Relaxed surfaces of LiTe8Ni16Si24 (R-3m)

Miller indices refer to the conventional cell with roughly a = 7.6 Å, c = 46.5 Å. A slab's termination, or an adsorbate's site, needn't be the most stable one. Unless it was free, the lattice is the bulk crystal's, which may come from another functional.

A (0001) slab with H added as an adsorbate (1 H, 2 Li, 32 Ni, 48 Si and 16 Te atoms), relaxed in RPBE with the first 49 atoms held:
99
Lattice="7.77 0 0 0 13.4581 0 0 0 30.8217" pbc="T T F"
Li 0 0.004 6.42
Te 1.945 1.13 8.034
Te 5.825 1.13 8.034
Te 0 11.207 8.018
Te 0 4.498 8.106
Te 3.885 4.493 8.125
Te 1.941 7.848 8.111
Te 5.829 7.848 8.111
Te 3.885 11.205 8.08
Ni 0 2.24 9.434
Ni 3.885 2.247 9.449
Ni 0 8.973 9.449
Ni 1.937 12.333 9.418
Ni 5.833 12.333 9.418
Ni 1.94 5.617 9.467
Ni 5.83 5.617 9.467
Ni 3.885 8.976 9.452
Si 1.934 3.374 10.241
Si 5.836 3.374 10.241
Si 0 6.735 10.237
Si 3.885 6.739 10.232
Si 1.949 10.098 10.234
Si 5.821 10.098 10.234
Si 3.885 13.44 10.236
Si 0 13.454 10.229
Si 1.939 12.338 11.749
Si 5.831 12.338 11.749
Si 0 2.233 11.763
Si 3.885 2.23 11.767
Si 1.942 5.609 11.785
Si 5.828 5.609 11.785
Si 0 8.986 11.768
Si 3.885 8.979 11.771
Ni 1.942 3.365 12.599
Ni 5.829 3.365 12.599
Ni 0 6.74 12.595
Ni 3.885 6.736 12.589
Ni 1.946 10.096 12.598
Ni 5.824 10.096 12.598
Ni 3.885 13.441 12.599
Ni 0 13.45 12.6
Si 1.944 1.118 13.356
Si 5.826 1.118 13.356
Si 0 4.49 13.36
Si 3.885 4.49 13.361
Si 1.945 7.853 13.361
Si 5.825 7.853 13.361
Si 0 11.213 13.358
Si 3.885 11.211 13.364
Si 0.026 13.444 14.94
Si 3.891 0.008 14.966
Si 1.935 3.374 14.978
Si 5.82 3.369 14.969
Si 3.888 6.726 14.965
Si 7.764 6.728 14.975
Si 1.951 10.091 14.97
Si 5.827 10.092 14.971
Ni 1.931 1.128 15.722
Ni 5.877 1.108 15.679
Ni 3.875 4.503 15.744
Ni 7.752 4.498 15.731
Ni 1.946 7.843 15.727
Ni 5.822 7.848 15.735
Ni 0.011 11.215 15.717
Ni 3.885 11.224 15.74
Si 3.909 2.232 16.478
Si -0.001 8.973 16.534
Si 5.842 12.339 16.529
Si 1.944 12.361 16.544
Si 0.005 2.266 16.589
Si 1.924 5.601 16.611
Si 5.807 5.601 16.599
Si 3.883 8.975 16.554
Si 5.849 1.106 18.024
Si 1.901 1.183 18.109
Si 3.815 4.452 18.137
Si 7.761 4.5 18.116
Si 1.945 7.859 18.088
Si 5.816 7.851 18.101
Si 0.014 11.236 18.071
Si 3.893 11.227 18.1
Ni 3.881 2.172 18.762
Ni 7.748 9.021 18.838
Ni 5.855 12.345 18.848
Ni 7.717 2.29 18.938
Ni 5.814 5.615 18.922
Ni 3.883 8.979 18.878
Ni 1.946 12.352 18.851
Ni 1.902 5.611 18.966
H 2.77 2.65 19.737
Te 0.021 0.019 20.208
Te 5.669 3.293 20.213
Te 7.76 6.847 20.243
Te 1.928 10.114 20.2
Te 5.821 10.114 20.206
Te 3.901 13.454 20.185
Te 3.874 6.732 20.27
Te 1.344 3.705 20.785
Li 6.719 5.047 21.913

A (0001) slab (2 Li, 32 Ni, 48 Si and 16 Te atoms), relaxed in RPBE with the first 49 atoms held:
98
Lattice="7.77 0 0 0 13.4581 0 0 0 30.8217" pbc="T T F"
Li 0 0.004 6.42
Te 1.945 1.13 8.034
Te 5.825 1.13 8.034
Te 0 11.207 8.018
Te 0 4.498 8.106
Te 3.885 4.493 8.125
Te 1.941 7.848 8.111
Te 5.829 7.848 8.111
Te 3.885 11.205 8.08
Ni 0 2.24 9.434
Ni 3.885 2.247 9.449
Ni 0 8.973 9.449
Ni 1.937 12.333 9.418
Ni 5.833 12.333 9.418
Ni 1.94 5.617 9.467
Ni 5.83 5.617 9.467
Ni 3.885 8.976 9.452
Si 1.934 3.374 10.241
Si 5.836 3.374 10.241
Si 0 6.735 10.237
Si 3.885 6.739 10.232
Si 1.949 10.098 10.234
Si 5.821 10.098 10.234
Si 3.885 13.44 10.236
Si 0 13.454 10.229
Si 1.939 12.338 11.749
Si 5.831 12.338 11.749
Si 0 2.233 11.763
Si 3.885 2.23 11.767
Si 1.942 5.609 11.785
Si 5.828 5.609 11.785
Si 0 8.986 11.768
Si 3.885 8.979 11.771
Ni 1.942 3.365 12.599
Ni 5.829 3.365 12.599
Ni 0 6.74 12.595
Ni 3.885 6.736 12.589
Ni 1.946 10.096 12.598
Ni 5.824 10.096 12.598
Ni 3.885 13.441 12.599
Ni 0 13.45 12.6
Si 1.944 1.118 13.356
Si 5.826 1.118 13.356
Si 0 4.49 13.36
Si 3.885 4.49 13.361
Si 1.945 7.853 13.361
Si 5.825 7.853 13.361
Si 0 11.213 13.358
Si 3.885 11.211 13.364
Si 1.945 3.37 14.969
Si 5.826 3.369 14.969
Si 0.001 6.732 14.968
Si 3.885 6.735 14.962
Si 1.945 10.093 14.966
Si 5.825 10.093 14.966
Si 0.001 13.457 14.965
Si 3.885 13.455 14.965
Ni 1.943 1.127 15.724
Ni 5.829 1.126 15.723
Ni 0.001 4.496 15.721
Ni 3.886 4.508 15.723
Ni 1.946 7.852 15.725
Ni 5.826 7.852 15.725
Ni 0 11.21 15.727
Ni 3.885 11.212 15.734
Si 3.886 8.97 16.549
Si 1.943 12.34 16.535
Si 5.828 12.341 16.535
Si 0 2.257 16.556
Si 3.886 2.262 16.552
Si 1.939 5.611 16.57
Si 5.832 5.611 16.568
Si 0 8.964 16.55
Si 1.934 1.118 18.083
Si 5.836 1.119 18.082
Si 0 4.497 18.092
Si 3.886 4.509 18.085
Si 1.949 7.851 18.089
Si 5.822 7.852 18.088
Si 0 11.216 18.085
Si 3.886 11.211 18.091
Ni 3.886 2.241 18.87
Ni 0.001 2.251 18.886
Ni 1.939 5.615 18.902
Ni 5.833 5.615 18.899
Ni 0.001 8.977 18.869
Ni 3.886 8.973 18.869
Ni 1.941 12.331 18.853
Ni 5.831 12.332 18.853
Te 3.886 6.739 20.24
Te 1.942 10.096 20.209
Te 5.83 10.096 20.208
Te 0.001 13.447 20.211
Te 3.886 13.451 20.197
Te 1.95 3.355 20.289
Te 5.822 3.357 20.287
Te 0 6.739 20.298
Li 0.003 4.474 21.89
